Relaxed structures from a DFT study of these cases:
- WCl5 adsorbed on amorphous HfO2 with 6.7 OH per nm²
- the reaction WCl5 → WCl4* + Cl* on amorphous HfO2 with 6.7 OH per nm²
- the reaction O-H* + WCl5 → O-WCl4* + HCl on amorphous HfO2 with 6.7 OH per nm²

They can include metastable forms and reference structures, such as a clean host or a free molecule. Learned potentials proposed many of the starting structures, and made any amorphous part.

A slab (Cl5H14Hf28O63W, net moment 1 μB), relaxed in r2SCAN+rVV10 with the first 49 atoms held:
111
Lattice="11.0452 0 0 -0.3012 10.8186 0 0 0 32.5" pbc="T T F"
H 3.936 6.808 6
O 4.146 7.474 6.655
H 0.503 1.544 7.021
H 2.618 3.776 7.006
O 1.034 0.885 7.479
O 1.971 3.436 7.627
H 6.892 8.544 7.691
O 1.544 9.102 7.87
O 9.528 8.735 8.066
Hf 3.057 7.979 8.209
H 4.377 10.627 8.22
O 2.018 6.307 8.3
O 4.565 9.685 8.312
O 6.901 8.256 8.61
Hf -0.088 9.996 8.558
O 10.165 4.413 8.75
Hf 2.333 1.742 8.914
O 4.261 1.958 8.916
Hf 1.026 4.792 8.981
H 6.879 6.044 8.958
O 9.872 0.572 9.287
O 6.962 5.309 9.578
O 7.57 2.533 9.751
Hf 8.725 8.243 9.782
O 1.72 0.124 9.932
Hf 5.617 9.168 10.042
O 1.548 3.061 10.13
Hf 8.717 4.309 10.109
O 3.958 7.954 10.117
Hf 5.618 2.347 10.356
O 9.403 6.454 10.39
O 10.53 9.066 10.431
O 5.564 0.263 10.567
Hf 8.797 1.012 10.78
O 7.66 9.826 10.836
O 0.983 5.385 10.872
O 5.046 4.194 10.951
O 6.887 7.56 10.973
O 9.74 2.813 11.216
Hf 6.206 5.764 11.69
O 1.466 8.172 11.661
Hf 0.732 10.249 11.7
Hf -0.152 6.857 11.828
Hf 0.517 3.438 11.92
O 7.726 4.499 11.956
O 4.279 2.08 12.061
O 6.846 1.814 12.203
Hf 3.387 7.977 12.179
O 5.192 9.052 12.168
O 9.988 0.178 12.234
O 1.01 1.5 12.354
O 4.197 6.149 12.379
O 10.278 5.054 12.601
O 2.805 10.183 12.572
Hf 5.179 0.309 12.663
Hf 7.39 8.701 12.748
Hf 4.041 3.954 12.811
O 9.413 8.122 12.815
O 2.051 4.061 13.149
O 6.82 6.855 13.418
O 6.721 10.443 13.532
Hf 7.4 3.164 13.599
O 5.784 4.341 13.619
O 0.452 9.92 13.729
O 0.403 6.856 13.916
Hf 10.758 1.077 13.974
O -0.072 3.164 14.18
O 8.825 1.769 14.252
O 3.004 8.114 14.272
O 4.449 0.177 14.56
Hf 10.26 5.134 14.586
O 3.802 2.8 14.657
Hf 2.26 10.111 14.749
O 8.271 4.741 14.823
Hf 10.154 8.62 14.762
H 5.032 6.518 14.908
O 7.901 8.663 14.926
O 1.509 1.267 15.088
O 6.47 1.803 15.055
Hf 1.862 3.338 15.069
O 3.217 5.301 15.138
Hf 7.892 0.217 15.209
Hf 7.527 6.639 15.299
O 9.582 10.515 15.305
Hf 1.855 6.852 15.393
O 9.553 6.832 15.623
O 0.785 4.99 15.831
O 5.481 6.451 15.769
O 0.965 8.655 15.869
Hf 4.693 1.64 15.968
O 3.049 10.816 16.629
O 5.585 3.585 16.724
Hf 4.259 5.115 16.838
O 6.229 10.424 16.77
O 2.971 3.286 17.023
H 6.507 3.485 16.986
O 2.772 6.61 17.3
H 2.838 0.005 17.442
O 7.469 6.328 17.473
Cl 8.447 1.538 17.558
H 2.546 3.058 17.857
H 6.603 6.133 17.971
H 7.99 6.955 18.003
H 2.761 7.229 18.034
Cl 8.492 9.113 18.441
O 5.171 5.784 18.509
W 6.65 10.57 18.504
Cl 5.102 1.38 18.649
H 5.01 6.586 19.017
Cl 5.237 8.945 19.366
Cl 7.603 0.606 20.545

A slab (Cl5H14Hf28O63W, net moment 1 μB), relaxed in r2SCAN+rVV10 with the first 49 atoms held:
111
Lattice="11.0452 0 0 -0.3012 10.8186 0 0 0 32.5" pbc="T T F"
H 3.936 6.808 6
O 4.146 7.474 6.655
H 0.503 1.544 7.021
H 2.618 3.776 7.006
O 1.034 0.885 7.479
O 1.971 3.436 7.627
H 6.892 8.544 7.691
O 1.544 9.102 7.87
O 9.528 8.735 8.066
Hf 3.057 7.979 8.209
H 4.377 10.627 8.22
O 2.018 6.307 8.3
O 4.565 9.685 8.312
O 6.901 8.256 8.61
Hf -0.088 9.996 8.558
O 10.165 4.413 8.75
Hf 2.333 1.742 8.914
O 4.261 1.958 8.916
Hf 1.026 4.792 8.981
H 6.879 6.044 8.958
O 9.872 0.572 9.287
O 6.962 5.309 9.578
O 7.57 2.533 9.751
Hf 8.725 8.243 9.782
O 1.72 0.124 9.932
Hf 5.617 9.168 10.042
O 1.548 3.061 10.13
Hf 8.717 4.309 10.109
O 3.958 7.954 10.117
Hf 5.618 2.347 10.356
O 9.403 6.454 10.39
O 10.53 9.066 10.431
O 5.564 0.263 10.567
Hf 8.797 1.012 10.78
O 7.66 9.826 10.836
O 0.983 5.385 10.872
O 5.046 4.194 10.951
O 6.887 7.56 10.973
O 9.74 2.813 11.216
Hf 6.206 5.764 11.69
O 1.466 8.172 11.661
Hf 0.732 10.249 11.7
Hf -0.152 6.857 11.828
Hf 0.517 3.438 11.92
O 7.726 4.499 11.956
O 4.279 2.08 12.061
O 6.846 1.814 12.203
Hf 3.387 7.977 12.179
O 5.192 9.052 12.168
O 9.98 0.176 12.232
O 1.013 1.497 12.367
O 4.136 6.13 12.382
O 2.782 10.179 12.541
Hf 5.217 0.319 12.647
O 10.297 5.057 12.638
Hf 4.021 3.935 12.745
O 9.419 8.094 12.815
Hf 7.367 8.7 12.799
O 2.076 4.049 13.18
O 5.785 4.381 13.502
O 6.744 6.907 13.503
Hf 7.424 3.17 13.597
O 6.67 10.466 13.588
O 0.42 9.891 13.718
Hf 10.714 1.055 13.962
O 0.445 6.806 14.048
O 8.824 1.777 14.205
O -0.022 3.173 14.182
O 3.035 8.195 14.254
O 4.302 0.42 14.445
O 8.235 4.783 14.695
Hf 10.152 5.124 14.651
Hf 2.243 10.199 14.691
O 3.898 3.154 14.805
H 5.65 4.958 14.839
Hf 10.089 8.614 14.761
O 7.927 8.749 14.884
O 6.456 1.962 15.002
O 1.509 1.161 15.067
Hf 1.882 3.164 15.063
Hf 7.857 0.289 15.26
O 9.567 10.547 15.332
Hf 7.36 6.725 15.476
Hf 1.951 7.113 15.468
O 9.46 6.845 15.615
O 5.626 5.457 15.727
O 2.042 5.052 15.885
O 0.94 8.729 15.927
Hf 4.774 1.545 16.063
O 10.416 4.147 16.523
O 6.245 0.027 16.595
O 3.131 10.69 16.625
O 3.595 6.884 16.709
H 4.422 7.408 16.706
Hf 4.024 4.761 16.831
O 6.31 7.838 16.841
H 5.75 9.938 16.884
O 2.958 2.769 16.961
O 5.405 3.149 17.269
H 6.346 3.379 17.304
Cl 8.55 1.891 17.447
H 2.55 10.641 17.391
H 2.407 2.579 17.744
Cl 7.949 5.331 17.814
H 6.292 7.527 17.753
W 9.936 3.842 18.216
O 4.069 5.122 18.718
Cl 0.548 2.275 18.759
Cl 0.16 5.609 18.987
H 4.446 4.563 19.4
Cl 8.88 3.532 20.252

A slab (Cl5H14Hf28O63W, net moment 1 μB), relaxed in r2SCAN+rVV10 with the first 49 atoms held:
111
Lattice="11.0452 0 0 -0.3012 10.8186 0 0 0 32.5" pbc="T T F"
H 3.936 6.808 6
O 4.146 7.474 6.655
H 0.503 1.544 7.021
H 2.618 3.776 7.006
O 1.034 0.885 7.479
O 1.971 3.436 7.627
H 6.892 8.544 7.691
O 1.544 9.102 7.87
O 9.528 8.735 8.066
Hf 3.057 7.979 8.209
H 4.377 10.627 8.22
O 2.018 6.307 8.3
O 4.565 9.685 8.312
O 6.901 8.256 8.61
Hf -0.088 9.996 8.558
O 10.165 4.413 8.75
Hf 2.333 1.742 8.914
O 4.261 1.958 8.916
Hf 1.026 4.792 8.981
H 6.879 6.044 8.958
O 9.872 0.572 9.287
O 6.962 5.309 9.578
O 7.57 2.533 9.751
Hf 8.725 8.243 9.782
O 1.72 0.124 9.932
Hf 5.617 9.168 10.042
O 1.548 3.061 10.13
Hf 8.717 4.309 10.109
O 3.958 7.954 10.117
Hf 5.618 2.347 10.356
O 9.403 6.454 10.39
O 10.53 9.066 10.431
O 5.564 0.263 10.567
Hf 8.797 1.012 10.78
O 7.66 9.826 10.836
O 0.983 5.385 10.872
O 5.046 4.194 10.951
O 6.887 7.56 10.973
O 9.74 2.813 11.216
Hf 6.206 5.764 11.69
O 1.466 8.172 11.661
Hf 0.732 10.249 11.7
Hf -0.152 6.857 11.828
Hf 0.517 3.438 11.92
O 7.726 4.499 11.956
O 4.279 2.08 12.061
O 6.846 1.814 12.203
Hf 3.387 7.977 12.179
O 5.192 9.052 12.168
O 9.952 0.171 12.247
O 0.981 1.475 12.329
O 4.169 6.113 12.329
O 2.803 10.176 12.547
Hf 5.161 0.3 12.648
O 10.285 5.037 12.569
Hf 4.023 4.005 12.76
O 9.398 8.106 12.823
Hf 7.376 8.684 12.77
O 2.088 3.87 13.173
O 6.755 6.853 13.448
Hf 7.449 3.101 13.622
O 5.757 4.259 13.631
O 6.686 10.44 13.554
O 0.449 9.898 13.721
O 0.426 6.846 13.884
Hf 10.749 1.06 13.963
O 10.949 3.142 14.183
O 3.021 8.123 14.248
O 8.821 1.718 14.323
O 4.392 0.212 14.527
Hf 10.249 5.131 14.548
O 8.279 4.701 14.792
Hf 10.161 8.605 14.784
Hf 2.24 10.094 14.753
H 5.709 5.009 14.902
O 7.864 8.685 14.922
O 3.211 5.245 15.003
O 1.53 1.228 15.065
O 6.504 1.857 15.062
Hf 7.879 0.107 15.237
Hf 1.828 3.295 15.155
O 3.871 2.916 15.315
Hf 7.51 6.595 15.344
O 9.595 10.507 15.29
Hf 1.905 6.816 15.356
O 9.524 6.803 15.536
O 0.758 5.022 15.783
O 5.808 5.452 15.827
O 0.986 8.622 15.848
Hf 4.891 1.355 16.113
Hf 4.123 4.691 16.734
O 3.085 10.703 16.695
O 6.458 0.028 16.788
O 2.344 3.589 17.238
O 2.929 6.459 17.176
O 7.464 6.955 17.37
H 6.097 10.129 17.447
H 2.545 10.649 17.489
O 5.099 2.929 17.559
H 1.655 4.094 17.685
H 2.804 6.879 18.032
Cl 8.825 9.564 17.959
H 5.714 2.956 18.297
O 4.877 5.548 18.59
H 4.952 6.535 18.646
Cl 10.218 6.722 18.818
W 8.053 7.532 18.955
Cl 5.694 8.469 19.024
H 5.694 5.268 19.083
Cl 7.439 5.455 20.015
Cl 8.26 8.504 21.035

A slab (Cl5H14Hf28O63W, net moment 1 μB), relaxed in r2SCAN+rVV10 with the first 49 atoms held:
111
Lattice="11.0452 0 0 -0.3012 10.8186 0 0 0 32.5" pbc="T T F"
H 3.936 6.808 6
O 4.146 7.474 6.655
H 0.503 1.544 7.021
H 2.618 3.776 7.006
O 1.034 0.885 7.479
O 1.971 3.436 7.627
H 6.892 8.544 7.691
O 1.544 9.102 7.87
O 9.528 8.735 8.066
Hf 3.057 7.979 8.209
H 4.377 10.627 8.22
O 2.018 6.307 8.3
O 4.565 9.685 8.312
O 6.901 8.256 8.61
Hf -0.088 9.996 8.558
O 10.165 4.413 8.75
Hf 2.333 1.742 8.914
O 4.261 1.958 8.916
Hf 1.026 4.792 8.981
H 6.879 6.044 8.958
O 9.872 0.572 9.287
O 6.962 5.309 9.578
O 7.57 2.533 9.751
Hf 8.725 8.243 9.782
O 1.72 0.124 9.932
Hf 5.617 9.168 10.042
O 1.548 3.061 10.13
Hf 8.717 4.309 10.109
O 3.958 7.954 10.117
Hf 5.618 2.347 10.356
O 9.403 6.454 10.39
O 10.53 9.066 10.431
O 5.564 0.263 10.567
Hf 8.797 1.012 10.78
O 7.66 9.826 10.836
O 0.983 5.385 10.872
O 5.046 4.194 10.951
O 6.887 7.56 10.973
O 9.74 2.813 11.216
Hf 6.206 5.764 11.69
O 1.466 8.172 11.661
Hf 0.732 10.249 11.7
Hf -0.152 6.857 11.828
Hf 0.517 3.438 11.92
O 7.726 4.499 11.956
O 4.279 2.08 12.061
O 6.846 1.814 12.203
Hf 3.387 7.977 12.179
O 5.192 9.052 12.168
O 9.987 0.14 12.242
O 0.987 1.467 12.326
O 4.157 6.121 12.336
O 2.818 10.21 12.541
Hf 5.212 0.335 12.621
O 10.316 5.05 12.616
O 9.358 8.081 12.733
Hf 7.328 8.691 12.737
Hf 4.031 3.998 12.78
O 2.091 3.847 13.156
O 6.703 6.868 13.471
O 6.713 10.473 13.476
Hf 7.487 3.125 13.638
O 5.774 4.234 13.622
O 0.481 9.842 13.763
Hf 10.788 1.044 13.974
O 0.379 6.922 13.955
O 8.868 1.713 14.213
O -0.064 3.127 14.223
O 2.953 8.152 14.247
O 4.503 0.229 14.498
Hf 10.233 5.149 14.598
Hf 10.001 8.572 14.65
Hf 2.37 10.226 14.67
O 8.287 4.669 14.808
O 7.904 8.747 14.794
O 3.314 5.106 14.923
O 1.596 1.201 15.018
H 5.781 4.808 14.992
Hf 7.914 0.142 15.149
O 6.609 1.875 15.129
Hf 1.895 3.263 15.172
O 3.909 2.791 15.348
Hf 2.102 6.593 15.269
O 9.608 10.5 15.326
Hf 7.372 6.652 15.387
O 9.409 6.829 15.565
O 0.816 5.015 15.741
O 5.885 5.252 15.903
Hf 4.987 1.316 16.183
Cl 0.936 8.669 16.421
O 3.165 10.717 16.648
O 6.25 10.658 16.688
Hf 4.219 4.614 16.923
O 6.557 7.706 16.86
H 6.182 9.73 16.995
O 3.068 6.441 17.051
O 2.361 3.583 17.228
H 2.597 10.707 17.442
H 6.084 7.276 17.581
O 5.108 2.764 17.663
H 1.697 4.064 17.741
H 2.918 6.992 17.862
O 9.704 8.993 18.135
H 5.457 2.873 18.553
O 4.837 5.211 18.674
Cl 1.059 0.248 18.934
Cl 0.005 6.405 19.003
W 0.066 8.779 19.058
Cl 2.549 8.412 19.235
H 4.559 5.866 19.317
Cl 10.454 8.924 21.21

A slab (Cl5H14Hf28O63W, net moment 1 μB), relaxed in r2SCAN+rVV10 with the first 49 atoms held:
111
Lattice="11.0452 0 0 -0.3012 10.8186 0 0 0 32.5" pbc="T T F"
H 3.936 6.808 6
O 4.146 7.474 6.655
H 0.503 1.544 7.021
H 2.618 3.776 7.006
O 1.034 0.885 7.479
O 1.971 3.436 7.627
H 6.892 8.544 7.691
O 1.544 9.102 7.87
O 9.528 8.735 8.066
Hf 3.057 7.979 8.209
H 4.377 10.627 8.22
O 2.018 6.307 8.3
O 4.565 9.685 8.312
O 6.901 8.256 8.61
Hf -0.088 9.996 8.558
O 10.165 4.413 8.75
Hf 2.333 1.742 8.914
O 4.261 1.958 8.916
Hf 1.026 4.792 8.981
H 6.879 6.044 8.958
O 9.872 0.572 9.287
O 6.962 5.309 9.578
O 7.57 2.533 9.751
Hf 8.725 8.243 9.782
O 1.72 0.124 9.932
Hf 5.617 9.168 10.042
O 1.548 3.061 10.13
Hf 8.717 4.309 10.109
O 3.958 7.954 10.117
Hf 5.618 2.347 10.356
O 9.403 6.454 10.39
O 10.53 9.066 10.431
O 5.564 0.263 10.567
Hf 8.797 1.012 10.78
O 7.66 9.826 10.836
O 0.983 5.385 10.872
O 5.046 4.194 10.951
O 6.887 7.56 10.973
O 9.74 2.813 11.216
Hf 6.206 5.764 11.69
O 1.466 8.172 11.661
Hf 0.732 10.249 11.7
Hf -0.152 6.857 11.828
Hf 0.517 3.438 11.92
O 7.726 4.499 11.956
O 4.279 2.08 12.061
O 6.846 1.814 12.203
Hf 3.387 7.977 12.179
O 5.192 9.052 12.168
O 9.958 0.183 12.264
O 0.995 1.493 12.358
O 4.184 6.14 12.36
O 10.286 5.048 12.603
O 2.785 10.19 12.569
Hf 5.142 0.308 12.654
Hf 7.386 8.708 12.746
Hf 4.039 3.945 12.814
O 9.408 8.114 12.823
O 2.061 4.079 13.146
O 6.802 6.873 13.434
O 6.701 10.466 13.499
Hf 7.435 3.158 13.592
O 5.795 4.374 13.622
O 0.436 9.914 13.735
O 0.411 6.857 13.928
Hf 10.754 1.065 13.996
O -0.054 3.153 14.189
O 8.828 1.771 14.323
O 3.009 8.102 14.254
O 4.459 0.099 14.559
O 3.836 2.748 14.62
Hf 10.291 5.149 14.591
O 8.303 4.744 14.816
Hf 10.16 8.622 14.767
Hf 2.252 10.098 14.771
O 7.872 8.715 14.903
O 6.464 1.915 14.986
H 5.615 5.183 15
O 1.524 1.214 15.082
Hf 1.895 3.31 15.068
Hf 7.822 0.199 15.171
O 3.251 5.172 15.274
Hf 7.516 6.638 15.292
Hf 1.938 6.826 15.403
O 9.551 10.52 15.374
O 9.528 6.841 15.629
O 0.811 4.988 15.834
O 5.778 5.655 15.881
O 0.978 8.632 15.862
Hf 4.733 1.571 15.967
O 6.435 0.185 16.746
O 3.097 10.804 16.694
O 2.909 3.085 16.967
Hf 4.151 4.97 17.061
O 5.378 3.209 17.233
O 2.971 6.752 17.206
H 6.325 3.341 17.348
H 5.916 10.255 17.313
O 7.246 7.309 17.357
H 2.54 10.803 17.478
H 2.516 2.898 17.828
H 6.512 6.845 17.876
H 3.007 7.304 18.015
H 7.937 7.564 17.976
O 5.378 6.017 18.442
Cl 3.178 4.642 19.481
Cl 3.798 8.134 19.799
W 5.137 6.156 20.247
Cl 6.417 4.264 20.671
Cl 6.924 7.52 20.693
Cl 4.112 6.019 22.277

A slab (Cl5H14Hf28O63W, net moment 1 μB), relaxed in r2SCAN+rVV10 with the first 49 atoms held:
111
Lattice="11.0452 0 0 -0.3012 10.8186 0 0 0 32.5" pbc="T T F"
H 3.936 6.808 6
O 4.146 7.474 6.655
H 0.503 1.544 7.021
H 2.618 3.776 7.006
O 1.034 0.885 7.479
O 1.971 3.436 7.627
H 6.892 8.544 7.691
O 1.544 9.102 7.87
O 9.528 8.735 8.066
Hf 3.057 7.979 8.209
H 4.377 10.627 8.22
O 2.018 6.307 8.3
O 4.565 9.685 8.312
O 6.901 8.256 8.61
Hf -0.088 9.996 8.558
O 10.165 4.413 8.75
Hf 2.333 1.742 8.914
O 4.261 1.958 8.916
Hf 1.026 4.792 8.981
H 6.879 6.044 8.958
O 9.872 0.572 9.287
O 6.962 5.309 9.578
O 7.57 2.533 9.751
Hf 8.725 8.243 9.782
O 1.72 0.124 9.932
Hf 5.617 9.168 10.042
O 1.548 3.061 10.13
Hf 8.717 4.309 10.109
O 3.958 7.954 10.117
Hf 5.618 2.347 10.356
O 9.403 6.454 10.39
O 10.53 9.066 10.431
O 5.564 0.263 10.567
Hf 8.797 1.012 10.78
O 7.66 9.826 10.836
O 0.983 5.385 10.872
O 5.046 4.194 10.951
O 6.887 7.56 10.973
O 9.74 2.813 11.216
Hf 6.206 5.764 11.69
O 1.466 8.172 11.661
Hf 0.732 10.249 11.7
Hf -0.152 6.857 11.828
Hf 0.517 3.438 11.92
O 7.726 4.499 11.956
O 4.279 2.08 12.061
O 6.846 1.814 12.203
Hf 3.387 7.977 12.179
O 5.192 9.052 12.168
O 9.954 0.171 12.247
O 0.982 1.475 12.329
O 4.168 6.113 12.328
Hf 5.163 0.301 12.647
O 10.285 5.036 12.57
O 2.802 10.178 12.551
Hf 4.022 4.006 12.757
O 9.398 8.106 12.825
Hf 7.378 8.681 12.77
O 2.088 3.867 13.173
O 6.755 6.851 13.447
O 6.689 10.44 13.547
Hf 7.449 3.103 13.62
O 5.755 4.258 13.63
O 0.449 9.898 13.723
O 0.428 6.845 13.884
Hf 10.753 1.06 13.963
O 10.952 3.141 14.185
O 3.023 8.121 14.247
O 8.823 1.72 14.315
O 4.4 0.208 14.531
Hf 10.251 5.131 14.549
O 8.279 4.701 14.791
Hf 10.162 8.607 14.792
Hf 2.243 10.096 14.752
H 5.703 5.014 14.897
O 7.861 8.684 14.925
O 3.211 5.238 15.004
O 1.535 1.227 15.064
O 6.506 1.856 15.06
Hf 7.88 0.112 15.226
Hf 1.831 3.297 15.157
O 3.873 2.91 15.324
Hf 7.511 6.592 15.343
O 9.594 10.511 15.293
Hf 1.907 6.815 15.355
O 9.526 6.802 15.532
O 0.76 5.021 15.784
O 5.803 5.456 15.821
O 0.988 8.62 15.849
Hf 4.897 1.352 16.117
Hf 4.127 4.689 16.737
O 3.092 10.702 16.698
O 6.481 0.033 16.798
O 2.346 3.59 17.242
O 2.934 6.459 17.174
O 7.479 6.908 17.377
H 6.125 10.13 17.454
H 2.547 10.653 17.49
O 5.108 2.93 17.562
H 1.656 4.095 17.689
H 2.803 6.873 18.032
Cl 8.904 9.475 17.951
H 5.733 2.961 18.292
O 4.881 5.549 18.59
H 4.966 6.535 18.645
Cl 10.237 6.606 18.811
W 8.093 7.47 18.958
Cl 5.753 8.456 19.036
H 5.692 5.26 19.089
Cl 7.434 5.404 20.022
Cl 8.33 8.437 21.036

A slab (H14Hf28O63), relaxed in r2SCAN+rVV10 with the first 49 atoms held:
105
Lattice="11.0452 0 0 -0.3012 10.8186 0 0 0 32.5" pbc="T T F"
H 3.936 6.808 6
O 4.146 7.474 6.655
H 0.503 1.544 7.021
H 2.618 3.776 7.006
O 1.034 0.885 7.479
O 1.971 3.436 7.627
H 6.892 8.544 7.691
O 1.544 9.102 7.87
O 9.528 8.735 8.066
Hf 3.057 7.979 8.209
H 4.377 10.627 8.22
O 2.018 6.307 8.3
O 4.565 9.685 8.312
O 6.901 8.256 8.61
Hf -0.088 9.996 8.558
O 10.165 4.413 8.75
Hf 2.333 1.742 8.914
O 4.261 1.958 8.916
Hf 1.026 4.792 8.981
H 6.879 6.044 8.958
O 9.872 0.572 9.287
O 6.962 5.309 9.578
O 7.57 2.533 9.751
Hf 8.725 8.243 9.782
O 1.72 0.124 9.932
Hf 5.617 9.168 10.042
O 1.548 3.061 10.13
Hf 8.717 4.309 10.109
O 3.958 7.954 10.117
Hf 5.618 2.347 10.356
O 9.403 6.454 10.39
O 10.53 9.066 10.431
O 5.564 0.263 10.567
Hf 8.797 1.012 10.78
O 7.66 9.826 10.836
O 0.983 5.385 10.872
O 5.046 4.194 10.951
O 6.887 7.56 10.973
O 9.74 2.813 11.216
Hf 6.206 5.764 11.69
O 1.466 8.172 11.661
Hf 0.732 10.249 11.7
Hf -0.152 6.857 11.828
Hf 0.517 3.438 11.92
O 7.726 4.499 11.956
O 4.279 2.08 12.061
O 6.846 1.814 12.203
Hf 3.387 7.977 12.179
O 5.192 9.052 12.168
O 9.879 0.176 12.309
O 0.931 1.459 12.341
O 4.187 6.128 12.354
O 10.289 5.039 12.592
O 2.759 10.173 12.561
Hf 5.211 0.337 12.678
Hf 7.394 8.696 12.738
Hf 4.053 3.996 12.806
O 9.41 8.093 12.829
O 2.095 3.813 13.153
O 6.793 6.857 13.418
O 6.715 10.419 13.509
Hf 7.422 3.137 13.603
O 5.78 4.306 13.648
O 0.416 9.899 13.73
O 0.414 6.834 13.905
Hf 10.719 1.06 14.004
O -0.084 3.154 14.203
O 3.021 8.092 14.255
O 8.828 1.79 14.421
O 4.418 0.059 14.537
Hf 10.26 5.129 14.575
Hf 2.233 10.085 14.742
O 6.379 1.811 14.787
O 8.27 4.748 14.824
H 5.09 6.257 14.847
Hf 10.155 8.608 14.776
O 3.199 5.218 14.896
O 7.888 8.664 14.927
O 1.523 1.217 15.08
Hf 1.868 3.275 15.135
Hf 7.841 0.154 15.213
O 3.892 2.878 15.247
Hf 7.515 6.631 15.296
Hf 1.911 6.8 15.36
O 9.584 10.489 15.401
O 9.546 6.822 15.643
O 5.512 6.152 15.717
O 0.777 5.012 15.817
O 0.988 8.604 15.86
Hf 5.006 1.221 16.101
Hf 4.25 4.647 16.564
O 6.579 0.147 16.725
O 3.054 10.713 16.704
O 2.476 3.686 17.221
O 2.968 6.397 17.178
O 5.302 2.943 17.33
H 2.714 0.015 17.41
O 7.327 6.488 17.454
H 1.826 4.298 17.586
H 3.395 7.121 17.645
H 6.464 6.011 17.91
H 8.095 6.489 18.029
H 5.797 3.106 18.136
O 5.322 5.349 18.303
H 4.864 5.905 18.936

A slab (Cl4H13Hf28O63W, net moment 1 μB), relaxed in r2SCAN+rVV10 with the first 49 atoms held:
109
Lattice="11.0452 0 0 -0.3012 10.8186 0 0 0 32.5" pbc="T T F"
H 3.936 6.808 6
O 4.146 7.474 6.655
H 0.503 1.544 7.021
H 2.618 3.776 7.006
O 1.034 0.885 7.479
O 1.971 3.436 7.627
H 6.892 8.544 7.691
O 1.544 9.102 7.87
O 9.528 8.735 8.066
Hf 3.057 7.979 8.209
H 4.377 10.627 8.22
O 2.018 6.307 8.3
O 4.565 9.685 8.312
O 6.901 8.256 8.61
Hf -0.088 9.996 8.558
O 10.165 4.413 8.75
Hf 2.333 1.742 8.914
O 4.261 1.958 8.916
Hf 1.026 4.792 8.981
H 6.879 6.044 8.958
O 9.872 0.572 9.287
O 6.962 5.309 9.578
O 7.57 2.533 9.751
Hf 8.725 8.243 9.782
O 1.72 0.124 9.932
Hf 5.617 9.168 10.042
O 1.548 3.061 10.13
Hf 8.717 4.309 10.109
O 3.958 7.954 10.117
Hf 5.618 2.347 10.356
O 9.403 6.454 10.39
O 10.53 9.066 10.431
O 5.564 0.263 10.567
Hf 8.797 1.012 10.78
O 7.66 9.826 10.836
O 0.983 5.385 10.872
O 5.046 4.194 10.951
O 6.887 7.56 10.973
O 9.74 2.813 11.216
Hf 6.206 5.764 11.69
O 1.466 8.172 11.661
Hf 0.732 10.249 11.7
Hf -0.152 6.857 11.828
Hf 0.517 3.438 11.92
O 7.726 4.499 11.956
O 4.279 2.08 12.061
O 6.846 1.814 12.203
Hf 3.387 7.977 12.179
O 5.192 9.052 12.168
O 9.953 0.184 12.26
O 0.99 1.487 12.347
O 4.186 6.125 12.352
O 2.784 10.191 12.55
Hf 5.166 0.305 12.647
O 10.28 5.044 12.581
Hf 4.042 3.964 12.826
O 9.4 8.114 12.824
Hf 7.39 8.698 12.75
O 2.074 4.001 13.152
O 6.793 6.861 13.445
O 6.723 10.458 13.497
Hf 7.461 3.134 13.588
O 5.801 4.33 13.635
O 0.437 9.91 13.725
O 0.406 6.858 13.904
Hf 10.766 1.069 13.987
O -0.065 3.159 14.185
O 3.001 8.116 14.243
O 8.842 1.757 14.334
O 4.464 0.039 14.537
Hf 10.266 5.146 14.564
O 8.29 4.728 14.799
Hf 10.165 8.614 14.777
Hf 2.24 10.085 14.757
O 6.477 1.863 14.938
O 3.851 2.804 14.899
O 7.858 8.706 14.929
H 5.684 5.057 14.964
O 1.525 1.232 15.079
Hf 1.873 3.326 15.115
O 3.232 5.257 15.122
Hf 7.868 0.156 15.182
Hf 7.504 6.608 15.303
O 9.58 10.511 15.345
Hf 1.917 6.808 15.37
O 9.511 6.824 15.586
O 0.765 5.025 15.813
O 5.818 5.52 15.871
O 0.973 8.639 15.85
Hf 4.842 1.425 15.97
O 6.488 0.161 16.749
O 3.065 10.798 16.687
Hf 4.166 4.874 16.949
O 2.475 3.534 17.181
O 2.88 6.598 17.227
H 2.745 0.107 17.41
O 5.093 2.967 17.39
O 7.322 7.16 17.391
H 6.104 10.356 17.492
H 1.75 3.944 17.667
H 2.848 7.111 18.038
H 5.631 3.012 18.185
Cl 8.813 9.93 18.473
O 4.834 5.392 18.692
W 7.817 7.888 18.876
Cl 9.959 7.029 19.064
H 5.011 6.072 19.343
Cl 5.819 9.099 19.295
Cl 7.256 6.65 20.722
